Relaxed structures from a DFT study of As on N's site in ScAl7N8 (Cm)

They can include metastable forms and reference structures, such as a clean host or a free molecule. Learned potentials proposed many of the starting structures, and made any amorphous part.

A periodic cell (Al28AsN31Sc4, charge +2), relaxed in r2SCAN:
64
Lattice="-5.0116 6.3218 5.4805 5.0116 6.3218 -5.4805 -5.0257 6.3218 -5.484" pbc="T T T"
Al 0.053 11.074 -8.245
N -0.586 9.483 -7.551
Al -2.412 9.49 -7.489
Al -2.479 12.65 -7.281
Al -2.536 15.786 -7.261
N -0.528 12.607 -7.233
Al -4.603 9.641 -5.906
N -2.783 9.526 -5.552
N 1.838 9.523 -5.561
Sc -5.031 6.434 -5.462
N -2.96 6.372 -5.493
Sc -0.225 9.547 -5.549
N -3.041 12.617 -5.461
Sc -5.114 12.538 -5.384
Al -4.988 15.828 -5.439
N -3.054 15.815 -5.43
N -0.454 7.81 -4.468
Al -2.405 7.882 -4.512
Al 1.907 7.919 -4.538
N -5.636 10.566 -4.481
Al -2.422 11.136 -4.495
Al -2.499 14.201 -4.544
N -5.588 14.292 -4.534
N -5.59 17.377 -4.527
As -5.83 8.563 -4.354
N -0.565 11.189 -4.421
Al 0.035 4.838 -2.809
N 1.944 4.778 -2.75
Al -4.949 14.23 -2.777
N -3.072 4.757 -2.734
N -2.967 7.908 -2.667
N -3.082 11.044 -2.719
Al 0.046 11.078 -2.676
N -3.059 14.227 -2.73
Al -0.031 7.899 -2.61
N 1.847 7.887 -2.637
Al -4.964 10.982 -2.65
Al -4.819 7.888 -2.381
N -0.519 3.217 -1.995
Al -7.477 12.648 -1.857
N -5.563 12.63 -1.903
N -0.606 12.655 -1.886
Al -2.479 3.171 -1.847
Al -2.464 6.279 -1.808
N -0.599 6.298 -1.849
N -5.629 9.476 -1.788
Al -2.408 9.514 -1.777
N -0.529 9.515 -1.781
Al -2.505 12.655 -1.835
Al -5.049 12.616 -0.052
N -2.979 6.295 0.046
N -2.942 9.492 0.026
N -3.107 12.623 -0.016
Al -4.953 6.303 0.082
Sc -5.019 9.506 0.138
Al -2.609 4.65 0.94
Al -2.445 7.918 0.933
Al -7.518 11.098 0.938
Al -2.452 11.086 0.922
N -5.627 7.771 0.976
N -5.656 11.223 0.967
Al -4.993 7.868 2.712
N -3.082 7.892 2.731
N -3.056 4.727 2.774

A periodic cell (Al28AsN31Sc4, charge +4), relaxed in r2SCAN:
64
Lattice="-5.0116 6.3218 5.4805 5.0116 6.3218 -5.4805 -5.0257 6.3218 -5.484" pbc="T T T"
Al 0.06 11.033 -8.26
Al -2.421 9.462 -7.478
N -0.593 9.473 -7.537
Al -2.489 12.614 -7.288
N -0.527 12.593 -7.276
Al -2.685 15.765 -7.299
Al -4.577 9.717 -5.795
N 1.856 9.513 -5.555
Sc -0.224 9.571 -5.56
N 1.954 6.328 -5.473
N -2.994 6.372 -5.475
N -2.777 9.508 -5.508
N -3.002 12.617 -5.458
N -3.01 15.812 -5.457
Sc -5.077 12.614 -5.412
Al -4.973 15.842 -5.438
N -0.389 7.795 -4.489
Al -2.346 7.858 -4.543
Al 1.747 7.918 -4.508
N -5.614 10.706 -4.51
Al -2.389 11.149 -4.484
Al -2.486 14.205 -4.533
N -5.608 14.328 -4.532
N -5.594 17.38 -4.544
N -0.537 11.211 -4.418
As -6.049 8.903 -3.996
Al 0.047 4.758 -2.794
Al -4.956 14.229 -2.773
N -3.062 4.725 -2.741
N 1.944 4.738 -2.744
N -2.874 7.885 -2.704
Al -4.902 11.079 -2.709
N -3.049 11.052 -2.711
Al 0.045 11.1 -2.66
N -3.063 14.216 -2.734
N 1.808 7.834 -2.619
Al -0.073 7.859 -2.6
Al -4.641 7.746 -2.365
N -5.63 9.342 -2.138
N -0.585 6.239 -1.865
N -5.563 12.603 -1.874
N -0.589 12.669 -1.853
Al -2.482 3.143 -1.835
N -0.513 3.146 -1.849
Al -2.422 6.219 -1.814
Al -2.375 9.526 -1.78
N -0.5 9.506 -1.784
Al -7.494 12.642 -1.842
Al -2.483 12.672 -1.82
N -3.015 6.328 0.003
Sc -5.112 9.496 -0.022
N -3.022 9.492 -0.016
Al -5.016 12.574 -0.044
Sc -0.074 0.165 0.081
Al -4.965 6.326 0.082
Al -2.674 4.715 0.914
Al -2.474 7.934 0.918
Al -7.519 11.096 0.936
Al -2.476 11.065 0.919
N -5.602 7.829 0.972
N -5.634 11.155 0.959
Al -4.965 7.872 2.727
N -3.068 7.876 2.726
N -3.057 4.73 2.762

A periodic cell (Al28AsN31Sc4, charge -2), relaxed in r2SCAN:
64
Lattice="-5.0116 6.3218 5.4805 5.0116 6.3218 -5.4805 -5.0257 6.3218 -5.484" pbc="T T T"
Al 0.01 11.077 -8.24
N -0.61 9.486 -7.515
Al -2.475 9.51 -7.384
Al -2.44 12.664 -7.295
Al -2.526 15.812 -7.278
N -0.524 12.63 -7.247
Al -4.793 9.955 -5.731
Sc -4.802 18.656 -5.699
N -2.704 9.452 -5.495
Sc -0.253 9.497 -5.516
N 1.86 9.525 -5.493
Sc -4.968 12.537 -5.523
N -2.866 12.743 -5.469
Al -0.066 6.292 -5.437
Al -5.011 15.753 -5.42
N -3.054 15.837 -5.422
As -5.529 8.025 -4.664
Al 2.193 7.907 -4.568
Al -2.493 11.121 -4.584
Al -2.463 7.87 -4.502
N -0.604 11.19 -4.473
N -5.621 14.286 -4.5
Al -2.448 14.253 -4.507
N -5.612 17.27 -4.514
N -0.523 7.792 -4.442
N -5.78 11.045 -4.373
N 2.019 4.798 -2.779
Al -0.01 11.068 -2.761
Al -4.991 14.23 -2.769
N -3.111 4.761 -2.708
N -3.025 7.935 -2.65
Al -0.015 7.906 -2.678
N 1.881 7.912 -2.671
Al -5.03 11.037 -2.719
N -3.116 11.042 -2.749
N -3.109 14.237 -2.725
Al 0.088 4.791 -2.567
Al -4.904 7.916 -2.519
N -0.644 3.138 -1.963
N -0.694 12.617 -1.991
N -0.689 6.386 -1.928
Al -2.509 3.164 -1.801
Al -2.519 6.322 -1.792
N -5.648 9.498 -1.821
Al -2.436 9.513 -1.808
N -0.534 9.517 -1.795
Al -2.559 12.648 -1.843
Al -7.411 12.659 -1.848
N -5.538 12.66 -1.821
N -3.092 6.335 0.038
N -2.926 9.49 0.008
N -7.789 12.611 0.007
N -3.161 12.602 -0.027
Al -5.015 6.331 0.065
Sc -4.983 9.528 0.105
Al -2.457 7.901 0.942
Al -2.45 11.094 0.909
Al -2.569 4.722 0.964
N -5.584 7.831 0.995
Al -7.414 11.064 1.019
N -5.567 11.166 1.092
N -3.13 4.766 2.825
Al -5.029 7.884 2.769
N -3.094 7.89 2.765

A periodic cell (Al28AsN31Sc4, charge -4), relaxed in r2SCAN:
64
Lattice="-5.0116 6.3218 5.4805 5.0116 6.3218 -5.4805 -5.0257 6.3218 -5.484" pbc="T T T"
Al 0.038 11.027 -8.278
N -0.589 9.451 -7.563
Al -2.443 9.464 -7.432
N -0.596 12.454 -7.321
Al -2.445 12.65 -7.338
Al -2.594 15.834 -7.308
N -2.604 9.375 -5.571
Al -4.777 9.928 -5.592
Sc -0.281 9.539 -5.542
N 1.857 9.502 -5.511
Sc -4.951 12.507 -5.504
N -2.864 12.817 -5.529
N -3.118 15.837 -5.444
Al -2.565 11.13 -4.692
Al -2.395 7.827 -4.558
Al 2.208 7.906 -4.58
N -0.464 7.773 -4.491
As -5.473 8.009 -4.466
N -0.636 11.269 -4.533
N -5.606 14.262 -4.524
Al -2.469 14.278 -4.515
N -5.607 17.264 -4.538
N -5.861 11.056 -4.389
N 1.961 4.748 -2.78
Al -5.065 11.043 -2.757
N -3.131 11.025 -2.771
Al -0.076 11.101 -2.807
Al -4.978 14.214 -2.789
N -3.07 4.724 -2.745
Al 0.059 4.748 -2.694
N -2.895 7.874 -2.742
Al -0.034 7.875 -2.707
N 1.856 7.903 -2.7
N -3.104 14.234 -2.717
Al -4.826 7.899 -2.198
N -0.625 6.308 -1.929
N -5.79 9.644 -1.858
Al -7.416 12.626 -1.889
Al -2.567 12.623 -1.861
N -0.707 12.628 -1.95
Al -2.483 3.159 -1.787
N -0.582 3.181 -1.85
Al -2.481 6.292 -1.814
Al -2.457 9.463 -1.836
N -0.546 9.506 -1.846
N -5.537 12.672 -1.85
Sc -9.824 12.383 -0.182
N -3.043 6.287 0.013
Al -5.003 6.514 -0.046
Sc -4.931 9.359 -0.028
Al -0.029 9.426 0.02
N -2.834 9.503 0.01
N -7.782 12.581 -0.041
Al -5.055 12.578 0.011
N -3.137 12.591 -0.037
Al -2.455 7.87 0.89
Al -2.445 11.082 0.91
Al -2.628 4.711 0.953
Al -7.396 11.027 0.956
N -5.563 11.12 1.028
N -5.661 7.865 1.132
N -3.093 7.866 2.729
N -3.212 4.78 2.79
Al -5.03 7.902 2.82

A periodic cell (Al28AsN31Sc4, charge -3, atomic moments summing to 0.5 μB), relaxed in r2SCAN:
64
Lattice="-5.0116 6.3218 5.4805 5.0116 6.3218 -5.4805 -5.0257 6.3218 -5.484" pbc="T T T"
Al 0.032 11.065 -8.248
N -0.59 9.482 -7.529
Al -2.448 9.483 -7.401
N -0.56 12.552 -7.274
Al -2.441 12.67 -7.313
Al -2.572 15.834 -7.292
Sc -4.809 18.677 -5.677
Al -4.784 9.949 -5.623
N -2.627 9.389 -5.537
Sc -0.274 9.509 -5.512
N 1.858 9.521 -5.493
Sc -4.95 12.54 -5.494
N -2.856 12.799 -5.501
Al -5.034 15.76 -5.435
N -3.089 15.843 -5.429
Al -2.554 11.121 -4.658
Al 2.211 7.918 -4.568
Al -2.432 7.839 -4.52
As -5.488 8.032 -4.521
N -0.629 11.229 -4.499
N -5.61 14.286 -4.5
Al -2.463 14.275 -4.505
N -5.612 17.274 -4.511
N -0.501 7.771 -4.449
N -5.85 11.076 -4.378
N 1.983 4.774 -2.76
N -3.131 11.04 -2.76
Al -0.052 11.095 -2.777
Al -4.98 14.235 -2.768
N -3.081 4.751 -2.719
Al 0.07 4.768 -2.652
N -2.954 7.914 -2.681
Al -0.019 7.887 -2.681
N 1.868 7.913 -2.683
Al -5.06 11.051 -2.74
N -3.101 14.247 -2.711
Al -4.85 7.928 -2.302
N -0.705 12.633 -1.961
N -0.598 3.18 -1.874
N -0.645 6.335 -1.912
N -5.736 9.583 -1.853
Al -7.415 12.652 -1.862
Al -2.491 3.172 -1.78
Al -2.493 6.314 -1.791
Al -2.435 9.502 -1.819
N -0.536 9.514 -1.817
Al -2.567 12.64 -1.847
N -5.537 12.675 -1.828
N -3.087 6.327 0.029
Al -5.029 6.421 0.029
Sc -4.945 9.423 0.02
N -2.866 9.504 0.015
N -7.788 12.591 -0.012
Al -5.062 12.594 0.035
N -3.145 12.605 -0.021
Al -2.451 7.89 0.924
Al -2.451 11.091 0.921
Al -2.62 4.734 0.967
Al -7.402 11.044 0.988
N -5.559 11.125 1.049
N -5.631 7.852 1.085
N -3.183 4.786 2.817
Al -5.03 7.906 2.809
N -3.094 7.886 2.751

A periodic cell (Al28AsN31Sc4, charge -1, atomic moments summing to 0.5 μB), relaxed in r2SCAN:
64
Lattice="-5.0116 6.3218 5.4805 5.0116 6.3218 -5.4805 -5.0257 6.3218 -5.484" pbc="T T T"
Al 0.011 11.075 -8.229
N -0.621 9.482 -7.494
Al -2.479 9.509 -7.383
Al -2.444 12.665 -7.287
Al -2.528 15.808 -7.288
N -0.526 12.624 -7.226
Al -4.808 9.865 -5.694
Sc -4.807 18.627 -5.699
Al -0.092 6.309 -5.456
N -2.852 9.531 -5.499
Sc -0.186 9.512 -5.519
N 1.896 9.521 -5.491
N -2.908 12.704 -5.457
Al -5.015 15.753 -5.419
N -3.059 15.832 -5.43
Al 2.194 7.892 -4.558
As -5.535 7.953 -4.643
N -0.571 7.826 -4.464
Al -2.513 7.902 -4.518
Al -2.453 11.136 -4.531
N -0.589 11.185 -4.474
Al -2.456 14.241 -4.512
N -5.617 14.282 -4.496
N -5.63 17.256 -4.494
N -5.693 11.011 -4.426
Al 0.009 11.071 -2.762
Al -4.98 14.235 -2.76
N -3.105 4.757 -2.713
Al 0.058 4.81 -2.658
N 1.978 4.794 -2.747
Al -0.03 7.915 -2.692
N 1.867 7.905 -2.67
Al -5.009 11.034 -2.721
N -3.101 11.048 -2.731
N -3.09 14.248 -2.717
N -3.021 7.94 -2.649
Al -4.898 7.909 -2.5
N -0.682 12.623 -1.99
N -0.588 3.183 -1.93
N -0.674 6.37 -1.939
Al -7.411 12.663 -1.857
Al -2.484 3.174 -1.803
Al -2.513 6.323 -1.804
N -5.649 9.498 -1.841
Al -2.432 9.518 -1.796
N -0.529 9.523 -1.791
N -5.538 12.656 -1.846
Al -2.552 12.652 -1.825
N -3.056 6.327 0.041
Sc 0.03 6.259 -0.033
N -2.933 9.488 0.018
N -7.8 12.625 -0.007
N -3.183 12.601 -0.016
Al -4.988 6.331 0.075
Sc -4.992 9.522 0.085
Al -2.461 7.908 0.949
Al -2.47 11.092 0.927
Al -2.518 4.712 0.958
N -5.591 7.829 0.999
Al -7.43 11.069 1.001
N -5.587 11.168 1.054
N -3.102 4.764 2.8
Al -5.017 7.891 2.774
N -3.091 7.897 2.767

A periodic cell (Al28AsN31Sc4, charge +1, atomic moments summing to 0.8 μB), relaxed in r2SCAN:
64
Lattice="-5.0116 6.3218 5.4805 5.0116 6.3218 -5.4805 -5.0257 6.3218 -5.484" pbc="T T T"
Al 0.033 11.064 -8.227
N -0.622 9.485 -7.504
Al -2.468 9.496 -7.419
Al -2.455 12.659 -7.284
Al -2.527 15.789 -7.3
N -0.518 12.592 -7.2
Al -4.759 9.69 -5.709
N -2.861 6.346 -5.494
N -2.874 9.536 -5.513
N 1.882 9.525 -5.519
Sc -0.183 9.558 -5.534
N -2.978 12.655 -5.461
Sc -5.045 12.658 -5.45
Al -4.991 15.811 -5.436
N -3.046 15.82 -5.448
N -0.478 7.824 -4.48
Al -2.43 7.902 -4.519
Al 1.929 7.881 -4.547
N -5.601 10.911 -4.523
Al -2.441 11.139 -4.5
Al -2.471 14.223 -4.531
N -5.611 14.331 -4.498
N -5.611 17.319 -4.505
As -5.782 8.131 -4.43
N -0.587 11.192 -4.431
Al 0.041 4.816 -2.777
Al -4.966 14.244 -2.754
N -3.084 4.748 -2.726
N 1.948 4.785 -2.738
N -2.968 7.914 -2.667
Al -4.982 11.014 -2.737
N -3.086 11.045 -2.722
Al 0.044 11.076 -2.715
N -3.067 14.243 -2.721
Al -0.044 7.904 -2.642
N 1.836 7.887 -2.642
Al -4.823 7.852 -2.419
N -0.522 3.224 -1.914
N -0.621 6.309 -1.899
N -5.626 9.468 -1.873
N -5.553 12.639 -1.891
N -0.636 12.647 -1.938
Al -7.441 12.651 -1.874
Al -2.467 3.174 -1.817
Al -2.474 6.284 -1.802
Al -2.418 9.522 -1.784
N -0.529 9.52 -1.785
Al -2.529 12.65 -1.829
Sc -9.923 12.548 -0.087
N -3.012 6.318 0.042
N -2.95 9.489 0.02
Al -5.093 12.608 -0.041
N -3.171 12.587 -0.029
Al -4.959 6.314 0.101
Sc -5.017 9.514 0.071
Al -2.496 4.687 0.934
Al -2.462 7.923 0.947
Al -2.47 11.084 0.927
N -5.603 7.814 0.991
Al -7.482 11.073 0.96
N -5.634 11.183 0.99
Al -4.998 7.897 2.746
N -3.057 4.741 2.764
N -3.089 7.895 2.752

A periodic cell (Al28AsN31Sc4, charge +3, atomic moments summing to 0.6 μB), relaxed in r2SCAN:
64
Lattice="-5.0116 6.3218 5.4805 5.0116 6.3218 -5.4805 -5.0257 6.3218 -5.484" pbc="T T T"
Al 0.053 11.073 -8.254
Al -2.401 9.483 -7.492
N -0.569 9.485 -7.536
Al -2.48 12.636 -7.273
Al -2.543 15.786 -7.257
N -0.533 12.609 -7.249
Al -4.576 9.666 -5.914
Sc -0.196 9.557 -5.556
N -2.954 6.377 -5.485
N -2.763 9.509 -5.537
N 1.952 9.467 -5.508
N -3.033 12.607 -5.456
Sc -5.03 6.455 -5.448
Al -4.988 15.834 -5.438
N -3.051 15.813 -5.43
N -0.387 7.809 -4.47
Al -2.373 7.875 -4.52
Al 1.738 7.85 -4.482
N -5.629 10.601 -4.49
Al -2.407 11.136 -4.488
Al -2.498 14.198 -4.542
N -5.59 14.3 -4.532
N -5.586 17.386 -4.534
As -5.961 8.667 -4.4
N -0.54 11.182 -4.429
Al 0.037 4.838 -2.814
Al -4.943 14.229 -2.779
N -3.074 4.74 -2.723
N 1.947 4.771 -2.746
N -3.006 7.907 -2.707
Al -4.952 10.996 -2.657
N -3.074 11.05 -2.72
Al 0.044 11.081 -2.667
N -3.055 14.223 -2.725
Al -0.044 7.902 -2.569
N 1.836 7.876 -2.609
Al -4.851 7.884 -2.391
N -0.501 3.217 -1.996
Al -2.443 3.156 -1.869
N -0.619 6.299 -1.857
Al -7.477 12.649 -1.853
N -5.561 12.628 -1.907
N -0.596 12.659 -1.873
Al -2.482 6.274 -1.817
N -5.627 9.471 -1.827
Al -2.425 9.518 -1.782
N -0.544 9.517 -1.779
Al -2.496 12.656 -1.83
Al -5.056 12.585 -0.074
N -2.991 6.296 0.037
N -2.955 9.488 0.02
N -3.099 12.616 -0.009
Sc -0.081 6.234 0.09
Al -4.958 6.314 0.076
Sc -5.03 9.5 0.123
Al -2.448 7.921 0.93
Al -7.522 11.092 0.941
Al -2.45 11.074 0.921
Al -2.606 4.695 0.965
N -5.626 7.773 0.978
N -5.659 11.215 0.963
Al -4.978 7.866 2.709
N -3.071 7.888 2.73
N -3.058 4.727 2.783

A periodic cell (Al28AsN31Sc4, charge +5, atomic moments summing to 0.6 μB), relaxed in r2SCAN:
64
Lattice="-5.0116 6.3218 5.4805 5.0116 6.3218 -5.4805 -5.0257 6.3218 -5.484" pbc="T T T"
Al 0.009 11.071 -8.136
N -0.644 9.493 -7.35
Al -2.523 9.438 -7.277
Al -2.435 12.659 -7.239
N -0.541 12.658 -7.228
N -3.133 9.351 -5.504
N -3.119 15.897 -5.455
N -2.781 6.319 -5.438
Al -0.701 6.318 -5.423
Sc -4.899 6.355 -5.403
Al -5.06 9.484 -5.426
Sc -0.027 9.524 -5.407
N 2.039 9.55 -5.413
Al -5.053 15.829 -5.431
N -2.961 12.635 -5.33
Al -2.682 10.864 -4.669
Al -2.662 14.368 -4.63
N -5.619 17.362 -4.46
Al -2.502 7.932 -4.427
N -0.605 7.855 -4.438
N -5.579 7.981 -4.426
Al 2.636 8.163 -4.359
N -5.604 10.969 -4.438
N -0.723 11.227 -4.368
N -5.583 14.351 -4.426
Al -1.764 12.559 -3.443
N -3.035 11.053 -2.82
N -3.114 4.728 -2.665
Al 0.016 4.787 -2.676
N -3.098 7.931 -2.66
Al 0.024 7.872 -2.68
N 1.942 7.903 -2.651
Al -4.959 11.063 -2.684
Al -5.042 14.239 -2.653
N 1.93 4.756 -2.631
Al -4.984 7.935 -2.642
Al 0.056 10.954 -2.64
N -3.062 14.168 -2.595
N -0.635 6.329 -1.892
N -5.637 9.512 -1.853
Al -7.488 12.648 -1.872
N -0.559 3.199 -1.766
Al -2.515 6.339 -1.801
Al -7.519 9.528 -1.791
Al -2.45 9.503 -1.802
N -0.549 9.458 -1.763
N -5.578 12.645 -1.807
N -0.746 12.668 -1.849
Al -2.442 3.23 -1.737
As -2.627 12.914 -1.163
Al -4.96 6.326 0.04
Sc -0.054 6.329 0.049
N -2.962 9.475 0.041
N -3.046 6.34 0.06
Sc -5.042 9.433 0.084
Al -2.454 4.783 0.995
Al -2.45 7.893 0.971
N -5.62 11.107 1.048
N -5.786 7.715 1.146
Al -7.514 11.034 1.052
Al -2.384 10.773 1.179
N -3.109 4.77 2.794
N -3.111 7.887 2.769
Al -4.973 8.008 2.838

A periodic cell (Al28AsN31Sc4, charge +5, atomic moments summing to 0.6 μB), relaxed in r2SCAN:
64
Lattice="-5.0116 6.3218 5.4805 5.0116 6.3218 -5.4805 -5.0257 6.3218 -5.484" pbc="T T T"
Al 0.011 11.01 -8.196
N -0.657 9.434 -7.455
Al -2.528 9.428 -7.336
Al -2.468 12.643 -7.333
N -0.571 12.584 -7.324
Al -2.726 15.818 -7.089
N 2.124 9.304 -5.456
N -3.078 9.448 -5.496
Sc -0.022 9.408 -5.533
N -2.987 12.608 -5.506
Al -0.048 12.63 -5.502
N -3.147 15.793 -5.35
As 2.463 7.434 -5.1
Al -2.456 11.04 -4.613
N -0.565 11.101 -4.554
Al -2.507 14.178 -4.577
N -0.62 7.796 -4.495
N -5.697 7.93 -4.547
Al -2.497 7.942 -4.517
N -5.772 10.785 -4.489
N -5.645 14.246 -4.532
N -5.601 17.312 -4.524
Al 0.024 4.744 -2.775
N -3.106 7.903 -2.751
Al 0.056 7.861 -2.752
N -3.074 11.028 -2.772
Al 0.016 10.995 -2.796
Al -5.011 14.205 -2.775
N -3.099 14.216 -2.768
N -3.101 4.699 -2.669
N 1.92 4.731 -2.72
Al -4.955 7.77 -2.681
N 1.978 7.979 -2.69
Al -4.964 11.046 -2.739
N -5.769 9.42 -2.068
Al -2.378 12.641 -2.143
Al -7.495 12.614 -1.972
N -0.539 12.597 -1.991
Al -2.411 3.111 -1.9
N -0.526 3.125 -1.892
Al -2.487 6.315 -1.884
N -0.605 6.301 -1.949
Al -2.413 9.468 -1.859
N -5.579 12.598 -1.885
N -0.507 9.453 -1.839
Al 0.068 3.137 -0.133
N -3.101 6.365 -0.073
Sc -5.039 9.463 -0.078
Sc -9.907 12.583 -0.075
Sc -0.028 6.237 -0.006
Al -0.043 9.424 0.024
N -2.957 9.479 -0.045
N -7.801 12.602 -0.037
Al -5.745 12.598 -0.019
Al -2.626 4.889 0.834
N -5.638 7.809 0.922
Al -2.488 7.888 0.894
Al -7.53 10.979 1.036
N -5.648 11.074 0.97
Al -2.373 10.759 1.113
Al -1.744 2.93 1.786
N -3.061 4.644 2.671
Al -4.972 7.879 2.657
N -3.088 7.862 2.695

A periodic cell (Al56AsN63Sc8), relaxed in r2SCAN:
128
Lattice="-10.0372 -6.3218 -0.0035 10.0372 -6.3218 0.0035 0.0141 -6.3218 10.9645" pbc="T T T"
N -2.945 -9.58 0.012
Sc -5.025 -9.462 0.017
Al 0.036 -9.508 0.015
N 1.955 -9.48 0.003
Al -5.477 -6.322 0.03
As -3.109 -6.321 0.014
Sc -0.179 -6.322 0.002
N 1.964 -6.321 0.003
Al 5.017 -6.322 0.031
N 6.973 -6.322 0.015
Sc -5.025 -3.182 0.017
N 1.955 -3.164 0.002
N -2.945 -3.064 0.012
Al 0.036 -3.135 0.015
Al -2.471 -11.11 0.949
Al 2.502 -7.876 0.938
Al 2.502 -4.767 0.938
N -0.578 -11 0.993
Al 2.467 -11.026 0.986
N -0.513 -8.067 1.034
Al -7.571 -7.939 0.983
N -5.729 -7.86 1.044
Al 7.567 -7.855 0.953
N 4.397 -7.814 0.98
N -5.729 -4.783 1.043
N 4.398 -4.829 0.98
N -0.512 -4.576 1.034
N -0.578 -1.643 0.993
Al -2.363 -8.181 1.106
Al -2.362 -4.462 1.106
Al 5.024 -7.884 2.742
Al 5.024 -4.759 2.742
N -3.094 -11.085 2.758
Al 0.001 -11.049 2.769
N 1.895 -11.045 2.792
N -8.142 -7.92 2.788
Al -5.007 -7.89 2.756
N -3.096 -7.939 2.826
Al 0.056 -7.931 2.783
N 1.946 -7.918 2.775
N 6.943 -7.88 2.761
Al 10.038 -7.916 2.772
Al -5.007 -4.753 2.756
N -3.096 -4.705 2.826
Al 0.055 -4.712 2.783
N 1.946 -4.725 2.776
N -5.656 -6.322 3.549
N 4.385 -6.322 3.547
Al 2.494 -12.643 3.65
N -0.652 -9.489 3.563
N -0.652 -3.155 3.563
Al -2.458 -12.644 3.66
N -0.547 -12.643 3.671
Al -7.46 -9.483 3.666
N -5.553 -9.488 3.671
Al -2.534 -9.511 3.69
Al 2.577 -9.482 3.669
N 4.484 -9.477 3.674
Al 7.504 -9.454 3.693
Al -2.45 -6.322 3.656
N -0.529 -6.322 3.661
Al 2.507 -6.322 3.651
N -2.959 -12.644 5.476
Al 0.031 -12.644 5.508
N 1.985 -12.643 5.506
Sc 5.006 -12.643 5.489
N -7.97 -9.48 5.484
Al -5.004 -9.485 5.516
N -3.057 -9.479 5.506
Sc 0.001 -9.477 5.482
N 2.067 -9.485 5.487
Al 5.033 -9.48 5.519
N 6.98 -9.487 5.509
N -2.964 -6.322 5.481
Al 0.013 -6.322 5.514
N 1.969 -6.322 5.502
Sc 5.002 -6.322 5.484
Sc 0.001 -3.167 5.482
Al -2.468 -14.235 6.379
Al 2.559 -14.238 6.431
Al -2.468 -11.053 6.379
Al 7.549 -11.08 6.433
Al -7.497 -11.049 6.423
Al 2.559 -11.048 6.431
Al -2.488 -7.886 6.43
Al 2.54 -7.917 6.426
N -0.585 -14.139 6.454
N -0.584 -11.149 6.454
N -5.621 -10.972 6.467
N 4.437 -10.969 6.481
N -5.6 -7.996 6.478
N 4.416 -7.993 6.47
N -0.606 -7.809 6.468
N -0.606 -4.834 6.467
N -3.083 -14.269 8.156
Al 0.068 -14.228 8.205
N 1.96 -14.224 8.235
N -8.136 -11.062 8.223
Al -4.997 -11.056 8.223
Al 0.068 -11.06 8.205
N 1.96 -11.063 8.235
N 6.949 -11.052 8.245
N -3.083 -11.02 8.156
Al 5.039 -11.043 8.246
Al -4.998 -7.922 8.243
N -3.088 -7.914 8.242
Al 0.001 -7.891 8.224
N 1.901 -7.905 8.227
Al 5.04 -7.91 8.226
Al 0.001 -4.753 8.223
Al -2.396 -12.644 8.817
N -0.539 -12.644 8.942
N -5.637 -9.497 9.042
N 4.401 -9.468 9.046
N -0.634 -6.322 9.033
Al -2.446 -15.802 9.141
N -0.532 -15.798 9.141
Al 2.515 -15.813 9.125
Al -7.527 -12.644 9.071
N -5.649 -12.644 9.081
Al 7.514 -12.644 9.13
Al -2.446 -9.486 9.14
N -0.532 -9.49 9.14
Al 2.515 -9.475 9.126
Al 2.544 -12.644 9.158
N 4.473 -12.644 9.154
Sc -9.997 -12.644 10.948
N -7.901 -12.644 10.959
